Relaxed structures from a DFT study of Co on Cu's site at the 1/2⟨110⟩ 60° dislocation in Cu (Fm-3m)

They can include metastable forms and reference structures, such as a clean host or a free molecule. Learned potentials proposed many of the starting structures, and made any amorphous part.

The defect in the dipole's cell (CoCu629, net moment 1 μB), relaxed in PBEsol with the first 420 atoms held:
630
Lattice="38.3183 0 -0.6299 1.134 24.7042 0.6525 0 0 7.559" pbc="T T T"
Cu 37.302 9.267 -0.253
Cu 19.851 2.97 -0.183
Cu 34.447 11.239 -0.177
Cu 31.819 0.883 -0.057
Cu 24.316 2.868 -0.147
Cu 28.772 2.868 -0.083
Cu 25.798 4.902 -0.086
Cu 21.376 4.965 -0.121
Cu 16.905 5.121 -0.135
Cu 22.924 6.986 -0.073
Cu 27.272 6.958 -0.053
Cu 31.613 7.018 -0.056
Cu 18.603 7.118 -0.092
Cu 35.933 7.139 -0.117
Cu 33.022 9.123 -0.106
Cu 36.321 1.027 0.007
Cu 33.232 2.956 -0.027
Cu 37.722 3.107 0.033
Cu 30.205 4.933 -0.049
Cu 34.618 5.036 -0.019
Cu 1.882 7.311 0.271
Cu 34.638 21.572 0.59
Cu 36.044 23.65 0.636
Cu 2.519 1.179 0.718
Cu 0.779 5.183 0.729
Cu 37.773 19.651 0.664
Cu 39.147 21.733 0.676
Cu 3.948 3.23 0.837
Cu 36.519 17.538 0.844
Cu 7.054 1.239 0.867
Cu 38.01 13.446 0.908
Cu 16.083 1.089 0.986
Cu 11.574 1.232 0.953
Cu 8.514 3.272 1.002
Cu 5.376 5.264 1.049
Cu 36.582 11.314 0.997
Cu 35.155 15.408 1.004
Cu 22.087 2.905 1.091
Cu 26.544 2.857 1.143
Cu 17.604 3.058 1.067
Cu 13.071 3.241 1.051
Cu 19.151 5.034 1.129
Cu 14.624 5.216 1.125
Cu 9.965 5.306 1.124
Cu 38.073 7.225 1.056
Cu 35.164 9.186 1.094
Cu 33.741 13.292 1.095
Cu 29.57 0.842 1.157
Cu 34.068 0.947 1.237
Cu 31.001 2.902 1.207
Cu 23.59 4.921 1.154
Cu 28.002 4.907 1.194
Cu 32.408 4.977 1.225
Cu 20.756 7.04 1.176
Cu 25.098 6.959 1.198
Cu 29.444 6.98 1.209
Cu 33.777 7.071 1.185
Cu 16.478 7.215 1.163
Cu 8.213 7.37 1.197
Cu 12.332 7.409 1.169
Cu 30.876 9.075 1.191
Cu 13.807 9.441 1.219
Cu 9.595 9.493 1.25
Cu 32.311 11.181 1.15
Cu 35.471 3.026 1.258
Cu 36.843 5.107 1.274
Cu 5.38 9.435 1.33
Cu 6.79 11.538 1.327
Cu 15.279 11.455 1.26
Cu 11.032 11.574 1.276
Cu 8.23 13.638 1.325
Cu 12.496 13.624 1.302
Cu 9.696 15.72 1.333
Cu 6.839 17.767 1.347
Cu 3.883 19.775 1.335
Cu 2.234 23.81 1.326
Cu 4.005 7.338 1.35
Cu 2.533 11.462 1.442
Cu 3.964 13.57 1.393
Cu 1.111 15.571 1.445
Cu 5.401 15.675 1.358
Cu 2.503 17.683 1.365
Cu 11.186 17.778 1.36
Cu 8.288 19.837 1.367
Cu 12.703 19.811 1.406
Cu 5.296 21.849 1.355
Cu 9.753 21.882 1.421
Cu 6.732 23.905 1.412
Cu 1.119 9.351 1.524
Cu 14.21 21.822 1.469
Cu 15.713 23.815 1.548
Cu 11.227 23.913 1.505
Cu 0.26 1.11 1.93
Cu 35.528 19.575 1.856
Cu 36.899 21.653 1.904
Cu 33.785 23.576 1.852
Cu 38.3 23.733 1.927
Cu 1.669 3.186 1.986
Cu 38.663 17.619 2.031
Cu 4.785 1.219 2.052
Cu 9.318 1.248 2.18
Cu 13.827 1.177 2.232
Cu 6.231 3.251 2.2
Cu 3.078 5.236 2.17
Cu 38.716 11.397 2.162
Cu 37.29 15.494 2.156
Cu 34.39 17.446 2.242
Cu 19.851 2.97 2.336
Cu 15.343 3.156 2.32
Cu 10.794 3.279 2.294
Cu 37.302 9.267 2.267
Cu 34.447 11.239 2.343
Cu 35.876 13.363 2.262
Cu 24.316 2.868 2.373
Cu 28.772 2.868 2.437
Cu 25.798 4.902 2.434
Cu 21.376 4.965 2.399
Cu 16.905 5.121 2.384
Cu 7.662 5.286 2.365
Cu 12.299 5.29 2.387
Cu 22.924 6.986 2.447
Cu 18.603 7.118 2.427
Cu 35.933 7.139 2.403
Cu 14.389 7.326 2.424
Cu 10.282 7.41 2.438
Cu 33.022 9.123 2.414
Cu 31.819 0.883 2.463
Cu 36.321 1.027 2.526
Cu 33.232 2.956 2.492
Cu 30.205 4.933 2.47
Cu 34.618 5.036 2.501
Cu 27.272 6.958 2.466
Cu 31.613 7.018 2.463
Cu 6.117 7.343 2.503
Cu 15.915 9.339 2.473
Cu 7.49 9.461 2.54
Cu 11.7 9.499 2.49
Cu 13.156 11.537 2.525
Cu 37.722 3.107 2.552
Cu 4.665 11.505 2.634
Cu 8.911 11.566 2.556
Cu 6.098 13.609 2.611
Cu 10.362 13.648 2.569
Cu 7.548 15.706 2.6
Cu 11.843 15.705 2.593
Cu 4.669 17.732 2.61
Cu 13.359 17.744 2.632
Cu 9.011 17.784 2.611
Cu 1.675 19.72 2.579
Cu 6.086 19.815 2.609
Cu 10.493 19.836 2.647
Cu 3.066 21.799 2.589
Cu 7.524 21.876 2.647
Cu 4.482 23.87 2.623
Cu 3.256 9.406 2.669
Cu 1.828 13.517 2.715
Cu 3.254 15.63 2.651
Cu 11.98 21.866 2.709
Cu 8.982 23.918 2.724
Cu 1.882 7.311 2.79
Cu 13.468 23.881 2.791
Cu 34.638 21.572 3.11
Cu 2.519 1.179 3.238
Cu 0.779 5.183 3.249
Cu 37.773 19.651 3.183
Cu 39.147 21.733 3.195
Cu 36.044 23.65 3.156
Cu 7.054 1.239 3.387
Cu 3.948 3.23 3.357
Cu 38.01 13.446 3.427
Cu 36.519 17.538 3.364
Cu 16.083 1.089 3.505
Cu 11.574 1.232 3.472
Cu 8.514 3.272 3.521
Cu 36.582 11.314 3.517
Cu 35.155 15.408 3.524
Cu 22.087 2.905 3.61
Cu 17.604 3.058 3.587
Cu 13.071 3.241 3.571
Cu 19.151 5.034 3.649
Cu 14.624 5.216 3.644
Cu 5.376 5.264 3.569
Cu 9.965 5.306 3.644
Cu 38.073 7.225 3.576
Cu 35.164 9.186 3.614
Cu 33.741 13.292 3.615
Cu 29.57 0.842 3.676
Cu 26.544 2.857 3.662
Cu 31.001 2.902 3.727
Cu 23.59 4.921 3.674
Cu 28.002 4.907 3.713
Cu 32.408 4.977 3.744
Cu 20.756 7.04 3.696
Cu 25.098 6.959 3.718
Cu 29.444 6.98 3.729
Cu 33.777 7.071 3.705
Cu 16.478 7.215 3.683
Cu 8.213 7.37 3.717
Cu 12.332 7.409 3.689
Cu 30.876 9.075 3.711
Cu 13.807 9.441 3.739
Cu 32.311 11.181 3.669
Cu 34.068 0.947 3.757
Cu 35.471 3.026 3.777
Cu 36.843 5.107 3.793
Cu 5.38 9.435 3.849
Cu 9.595 9.493 3.769
Cu 6.79 11.538 3.847
Cu 15.279 11.455 3.779
Cu 11.032 11.574 3.796
Cu 8.23 13.638 3.844
Cu 12.496 13.624 3.822
Cu 2.234 23.81 3.846
Cu 4.005 7.338 3.87
Cu 3.964 13.57 3.913
Cu 5.401 15.675 3.878
Cu 9.696 15.72 3.853
Cu 2.503 17.683 3.885
Cu 6.839 17.767 3.866
Cu 11.186 17.778 3.88
Cu 3.883 19.775 3.854
Cu 8.288 19.837 3.887
Cu 12.703 19.811 3.925
Cu 5.296 21.849 3.875
Cu 9.753 21.882 3.941
Cu 6.732 23.905 3.932
Cu 1.119 9.351 4.043
Cu 2.533 11.462 3.961
Cu 1.111 15.571 3.965
Cu 14.21 21.822 3.989
Cu 11.227 23.913 4.024
Cu 15.713 23.815 4.068
Cu 0.26 1.11 4.449
Cu 35.528 19.575 4.376
Cu 36.899 21.653 4.424
Cu 33.785 23.576 4.372
Cu 38.3 23.733 4.447
Cu 1.669 3.186 4.505
Cu 38.663 17.619 4.55
Cu 4.785 1.219 4.571
Cu 9.318 1.248 4.7
Cu 6.231 3.251 4.719
Cu 3.078 5.236 4.69
Cu 38.716 11.397 4.681
Cu 37.29 15.494 4.676
Cu 13.827 1.177 4.751
Cu 15.343 3.156 4.84
Cu 10.794 3.279 4.814
Cu 37.302 9.267 4.786
Cu 35.876 13.363 4.781
Cu 34.39 17.446 4.762
Cu 24.316 2.868 4.892
Cu 19.851 2.97 4.856
Cu 21.376 4.965 4.919
Cu 16.905 5.121 4.904
Cu 7.662 5.286 4.885
Cu 12.299 5.29 4.907
Cu 18.603 7.118 4.947
Cu 35.933 7.139 4.922
Cu 14.389 7.326 4.943
Cu 33.022 9.123 4.934
Cu 34.447 11.239 4.862
Cu 31.819 0.883 4.982
Cu 36.321 1.027 5.046
Cu 28.772 2.868 4.956
Cu 33.232 2.956 5.012
Cu 25.798 4.902 4.953
Cu 30.205 4.933 4.99
Cu 34.618 5.036 5.02
Cu 22.924 6.986 4.966
Cu 27.272 6.958 4.986
Cu 31.613 7.018 4.983
Cu 6.117 7.343 5.022
Cu 10.282 7.41 4.958
Cu 15.915 9.339 4.992
Cu 11.7 9.499 5.01
Cu 13.156 11.537 5.045
Cu 37.722 3.107 5.072
Cu 7.49 9.461 5.06
Cu 8.911 11.566 5.076
Cu 6.098 13.609 5.131
Cu 10.362 13.648 5.089
Cu 7.548 15.706 5.12
Cu 11.843 15.705 5.113
Cu 4.669 17.732 5.129
Cu 9.011 17.784 5.13
Cu 1.675 19.72 5.099
Cu 6.086 19.815 5.129
Cu 3.066 21.799 5.109
Cu 4.482 23.87 5.142
Cu 3.256 9.406 5.188
Cu 4.665 11.505 5.153
Cu 1.828 13.517 5.234
Cu 3.254 15.63 5.17
Cu 13.359 17.744 5.151
Cu 10.493 19.836 5.167
Cu 7.524 21.876 5.167
Cu 11.98 21.866 5.229
Cu 8.982 23.918 5.244
Cu 1.882 7.311 5.31
Cu 13.468 23.881 5.311
Cu 34.638 21.571 5.63
Cu 37.773 19.651 5.703
Cu 39.147 21.733 5.715
Cu 36.044 23.65 5.675
Cu 2.519 1.179 5.758
Cu 0.779 5.183 5.768
Cu 7.054 1.239 5.907
Cu 3.948 3.23 5.877
Cu 38.01 13.446 5.947
Cu 36.519 17.538 5.883
Cu 16.083 1.089 6.025
Cu 11.574 1.232 5.992
Cu 8.514 3.272 6.041
Cu 36.582 11.314 6.036
Cu 35.155 15.408 6.043
Cu 22.087 2.905 6.13
Cu 17.604 3.058 6.107
Cu 13.071 3.241 6.09
Cu 5.376 5.264 6.088
Cu 38.073 7.225 6.096
Cu 35.164 9.186 6.133
Cu 33.741 13.292 6.134
Cu 29.57 0.842 6.196
Cu 26.544 2.857 6.182
Cu 31.001 2.902 6.247
Cu 23.59 4.921 6.194
Cu 28.002 4.907 6.233
Cu 19.151 5.034 6.168
Cu 14.624 5.216 6.164
Cu 9.965 5.306 6.164
Cu 20.756 7.04 6.215
Cu 25.098 6.959 6.237
Cu 29.444 6.98 6.249
Cu 33.777 7.071 6.224
Cu 16.478 7.215 6.202
Cu 8.213 7.37 6.236
Cu 12.332 7.409 6.209
Cu 30.876 9.075 6.231
Cu 32.311 11.181 6.189
Cu 34.068 0.947 6.277
Cu 35.471 3.026 6.297
Cu 32.408 4.977 6.264
Cu 36.843 5.107 6.313
Cu 13.807 9.441 6.258
Cu 9.595 9.493 6.289
Cu 15.279 11.455 6.299
Cu 11.032 11.574 6.316
Cu 12.496 13.624 6.342
Cu 4.005 7.338 6.389
Cu 5.38 9.435 6.369
Cu 6.79 11.538 6.367
Cu 3.964 13.57 6.433
Cu 8.23 13.638 6.364
Cu 5.401 15.675 6.397
Cu 9.696 15.72 6.373
Cu 2.503 17.683 6.404
Cu 6.839 17.767 6.386
Cu 11.186 17.778 6.4
Cu 3.883 19.775 6.374
Cu 8.288 19.837 6.406
Cu 12.703 19.811 6.445
Cu 5.296 21.849 6.395
Cu 2.234 23.81 6.365
Cu 2.533 11.462 6.481
Cu 1.111 15.571 6.484
Cu 14.21 21.822 6.509
Cu 9.753 21.882 6.461
Cu 6.732 23.905 6.452
Cu 11.227 23.913 6.544
Cu 1.119 9.351 6.563
Cu 15.713 23.815 6.588
Cu 35.528 19.575 6.895
Cu 36.899 21.653 6.944
Cu 33.785 23.576 6.892
Cu 0.26 1.11 6.969
Cu 1.669 3.186 7.025
Cu 38.3 23.733 6.966
Cu 4.785 1.219 7.091
Cu 38.663 17.619 7.07
Cu 9.318 1.248 7.22
Cu 6.231 3.251 7.239
Cu 3.078 5.236 7.209
Cu 38.716 11.397 7.201
Cu 37.29 15.494 7.196
Cu 13.827 1.177 7.271
Cu 10.794 3.279 7.334
Cu 35.876 13.363 7.301
Cu 34.39 17.446 7.281
Cu 15.343 3.156 7.359
Cu 7.662 5.286 7.405
Cu 12.299 5.29 7.426
Cu 6.117 7.343 7.542
Cu 14.389 7.326 7.463
Cu 10.282 7.41 7.478
Cu 15.915 9.339 7.512
Cu 11.7 9.499 7.53
Cu 7.49 9.461 7.58
Cu 13.156 11.537 7.565
Cu 8.911 11.566 7.595
Cu 10.362 13.648 7.61
Cu 7.548 15.706 7.64
Cu 11.843 15.705 7.633
Cu 4.669 17.732 7.649
Cu 1.675 19.72 7.619
Cu 6.086 19.815 7.648
Cu 3.066 21.799 7.628
Cu 3.256 9.406 7.708
Cu 4.665 11.505 7.673
Cu 6.098 13.609 7.651
Cu 3.254 15.63 7.69
Cu 13.359 17.744 7.671
Cu 9.011 17.784 7.651
Cu 10.493 19.836 7.686
Cu 7.524 21.876 7.688
Cu 11.98 21.866 7.75
Cu 4.482 23.87 7.662
Cu 1.828 13.517 7.754
Cu 8.982 23.918 7.763
Cu 13.468 23.881 7.83
Cu 18.339 0.991 -0.263
Cu 22.832 0.848 -0.23
Cu 27.319 0.822 -0.156
Cu 30.176 11.14 -0.063
Cu 31.608 13.244 -0.091
Cu 24.433 9.03 -0.036
Cu 28.729 9.04 -0.047
Cu 20.152 9.138 -0.045
Cu 25.911 11.093 -0.015
Cu 21.646 11.163 -0.004
Cu 23.116 13.194 0.03
Cu 27.36 13.181 -0.005
Cu 28.777 15.287 0.007
Cu 30.149 17.4 0.035
Cu 24.567 15.244 0.059
Cu 25.974 17.334 0.111
Cu 21.882 17.392 0.124
Cu 24.012 19.425 0.16
Cu 28.646 19.459 0.2
Cu 25.509 21.455 0.267
Cu 22.477 23.543 0.327
Cu 33.238 19.515 0.436
Cu 30.076 21.493 0.378
Cu 26.985 23.491 0.386
Cu 31.521 23.529 0.524
Cu 20.589 0.906 1.01
Cu 25.073 0.823 1.059
Cu 26.582 9.022 1.222
Cu 22.289 9.068 1.219
Cu 18.028 9.231 1.212
Cu 28.043 11.109 1.227
Cu 29.481 13.21 1.221
Cu 30.89 15.311 1.212
Cu 32.265 17.404 1.167
Cu 23.778 11.109 1.253
Cu 19.52 11.248 1.256
Cu 25.239 13.166 1.277
Cu 20.994 13.265 1.295
Cu 16.754 13.471 1.3
Cu 22.463 15.283 1.336
Cu 26.67 15.254 1.301
Cu 18.246 15.487 1.344
Cu 13.988 15.659 1.338
Cu 23.929 17.32 1.373
Cu 28.051 17.378 1.353
Cu 19.798 17.5 1.393
Cu 15.526 17.684 1.382
Cu 26.347 19.434 1.432
Cu 21.687 19.501 1.429
Cu 17.148 19.687 1.429
Cu 30.934 19.482 1.532
Cu 23.236 21.48 1.507
Cu 18.699 21.66 1.49
Cu 27.791 21.47 1.565
Cu 24.729 23.499 1.609
Cu 20.221 23.627 1.573
Cu 32.361 21.517 1.749
Cu 29.25 23.504 1.706
Cu 22.832 0.847 2.289
Cu 18.339 0.992 2.257
Cu 27.319 0.823 2.363
Cu 31.609 13.244 2.429
Cu 33.019 15.345 2.383
Cu 24.433 9.029 2.483
Cu 28.729 9.041 2.472
Cu 20.152 9.137 2.474
Cu 25.911 11.091 2.505
Cu 30.176 11.139 2.456
Cu 21.646 11.162 2.515
Cu 17.398 11.351 2.517
Cu 23.116 13.194 2.55
Cu 27.359 13.181 2.515
Cu 28.775 15.287 2.527
Cu 18.873 13.365 2.559
Cu 14.628 13.562 2.561
Cu 24.567 15.24 2.584
Cu 20.357 15.377 2.602
Cu 16.124 15.584 2.602
Cu 25.974 17.337 2.635
Cu 21.881 17.389 2.649
Cu 30.153 17.4 2.556
Cu 17.674 17.601 2.649
Cu 24.021 19.434 2.686
Cu 28.645 19.458 2.72
Cu 19.401 19.596 2.691
Cu 14.919 19.76 2.68
Cu 16.448 21.751 2.742
Cu 25.511 21.455 2.786
Cu 20.965 21.559 2.756
Cu 22.476 23.547 2.846
Cu 17.964 23.726 2.821
Cu 30.075 21.493 2.897
Cu 26.985 23.491 2.906
Cu 33.239 19.514 2.955
Cu 31.521 23.528 3.044
Cu 20.589 0.905 3.531
Cu 25.073 0.822 3.579
Cu 26.582 9.021 3.742
Cu 22.288 9.069 3.739
Cu 18.028 9.231 3.731
Cu 28.043 11.109 3.746
Cu 29.481 13.21 3.74
Cu 30.889 15.312 3.731
Cu 32.265 17.404 3.689
Cu 23.778 11.109 3.772
Cu 19.52 11.248 3.776
Cu 25.239 13.168 3.797
Cu 20.994 13.266 3.816
Cu 16.754 13.471 3.82
Cu 26.67 15.254 3.823
Cu 22.462 15.283 3.856
Cu 18.246 15.487 3.864
Cu 13.988 15.659 3.857
Cu 23.928 17.322 3.915
Cu 28.05 17.377 3.871
Cu 19.798 17.5 3.911
Cu 15.526 17.684 3.903
Cu 21.688 19.5 3.948
Cu 17.148 19.687 3.947
Cu 26.347 19.434 3.955
Cu 23.237 21.482 4.024
Cu 18.699 21.66 4.009
Cu 30.934 19.482 4.051
Cu 27.791 21.47 4.086
Cu 24.729 23.498 4.128
Cu 20.22 23.628 4.092
Cu 29.25 23.504 4.226
Cu 32.361 21.517 4.269
Cu 22.832 0.847 4.808
Cu 18.339 0.992 4.776
Cu 27.319 0.822 4.883
Cu 31.608 13.244 4.948
Cu 33.018 15.345 4.902
Cu 24.434 9.03 5.002
Cu 28.73 9.04 4.992
Cu 20.152 9.138 4.994
Cu 25.911 11.093 5.024
Cu 30.176 11.139 4.976
Cu 21.646 11.163 5.035
Cu 17.399 11.352 5.037
Cu 27.36 13.181 5.035
Cu 28.777 15.287 5.046
Cu 23.116 13.193 5.07
Cu 18.874 13.366 5.078
Cu 14.628 13.562 5.08
Cu 24.566 15.245 5.11
Cu 20.357 15.378 5.122
Cu 16.123 15.584 5.122
Cu 30.148 17.401 5.076
Cu 25.972 17.337 5.158
Cu 21.882 17.393 5.176
Cu 17.678 17.602 5.169
Cu 24.011 19.426 5.21
Cu 28.646 19.459 5.24
Cu 19.4 19.597 5.21
Cu 14.919 19.761 5.199
Cu 25.509 21.455 5.304
Cu 20.963 21.56 5.276
Cu 16.449 21.75 5.262
Cu 17.965 23.726 5.34
Cu 30.076 21.493 5.417
Cu 22.476 23.543 5.367
Cu 26.985 23.491 5.426
Cu 33.239 19.514 5.475
Cu 31.521 23.528 5.564
Cu 20.589 0.905 6.05
Cu 25.073 0.822 6.099
Cu 32.264 17.404 6.207
Cu 26.582 9.022 6.261
Cu 22.289 9.069 6.259
Cu 18.027 9.23 6.251
Cu 23.778 11.108 6.292
Cu 28.044 11.108 6.266
Cu 19.519 11.248 6.295
Cu 25.24 13.166 6.316
Cu 29.481 13.21 6.26
Cu 20.995 13.268 6.335
Cu 16.754 13.471 6.339
Cu 26.672 15.254 6.341
Cu 30.89 15.311 6.251
Cu 22.468 15.294 6.375
Cu 18.246 15.487 6.384
Cu 13.988 15.659 6.377
Co 23.932 17.318 6.424
Cu 28.047 17.379 6.392
Cu 19.797 17.502 6.432
Cu 15.527 17.684 6.422
Cu 26.338 19.431 6.473
Cu 21.695 19.501 6.468
Cu 17.147 19.687 6.468
Cu 23.238 21.48 6.546
Cu 18.699 21.659 6.529
Cu 30.934 19.482 6.571
Cu 27.788 21.467 6.605
Cu 24.729 23.499 6.648
Cu 20.22 23.629 6.612
Cu 29.25 23.503 6.745
Cu 32.361 21.517 6.789
Cu 33.018 15.345 7.422
Cu 17.399 11.352 7.556
Cu 18.874 13.366 7.598
Cu 14.628 13.562 7.6
Cu 20.357 15.378 7.641
Cu 16.123 15.584 7.642
Cu 17.678 17.602 7.689
Cu 19.399 19.597 7.73
Cu 14.919 19.76 7.719
Cu 20.963 21.56 7.794
Cu 16.449 21.75 7.781
Cu 17.964 23.725 7.86
